HgAl4Sb4S (R3m)

HgAl4Sb4S was derived from CdAl4Sb4S (R3m; itself a constructed crystal) by replacing Cd by Hg.

The geometry is from HSE06 (our DFT code, 420 eV cutoff) under symmetry constraints. Values from r2SCAN (our DFT code) and the machine-learned potential PET-OMat-S follow a separate relaxation.

Computing times, on virtual CPUs of a shared AMD EPYC server
Method | k-points | One run
HSE06 (our DFT code) | 4×4×4 | 1.9 min on 2 CPUs
r2SCAN (our DFT code) | 7×7×7 | 2.5 min on 1 CPU
TASK (VASP) | 7×7×7 | not given
PET-OMat-S | n/a | under 1 s on 1 CPU
One run is the wall time to compute the 10-atom cell from scratch, at fixed geometry with those k-points, plus any analysis of its bands, orbitals and charges, which differs between methods. Semilocal runs correct the energies, forces and stresses of HSE06 (our DFT code) for a coarse k-mesh, and a single run's time leaves them out.

Spin-orbit coupling is left out of the properties listed below, though the crystal holds Hg and Sb. The formation energy's elemental references include the S8 molecule. The HSE06 k-mesh is coarse, which can put its gap about 0.05 eV off.

The crystal is trigonal (R3m). Its primitive cell in fractional coordinates:
a, b, c = 4.345, 4.345, 17.733 Å; α, β, γ = 97.04°, 90°, 60°
Al 0.8039 0.3922 0.5883
Al 0.6059 0.7882 0.1823
Al 0.4027 0.1946 0.7918
Al 0.205 0.59 0.385
S 0.6488 0.7023 0.0535
Hg 0.001 0.9979 0.9969
Sb 0.8545 0.2909 0.4364
Sb 0.4535 0.0931 0.6396
Sb 0.2556 0.4888 0.2332
Sb 0.0528 0.8944 0.8415

Hg has 3 S at 2.70 and 1 Sb at 2.73 Å.

Property | HSE06 | r2SCAN | PET-OMat-S
Band gap (eV) | 1.02 | 0.66 | n/a
Formation energy (eV/atom) | −0.330 | −0.314 | −0.194
Volume per atom (Å³) | 28.70 | 28.80 | 29.62
Bulk modulus (GPa) | n/a | n/a | 47
Harmonic-mean electron mass (m_e) | n/a | 0.132 | n/a
Harmonic-mean hole mass (m_e) | n/a | 0.21 | n/a

In HSE06 the gap is direct. LDA in the program Quantum ESPRESSO disagrees on the band gap, giving 0.23 eV. PBEsol in our DFT code disagrees on the band gap, giving 0.31 eV.

At 0 K, HSE06 finds no imaginary vibration at the zone centre.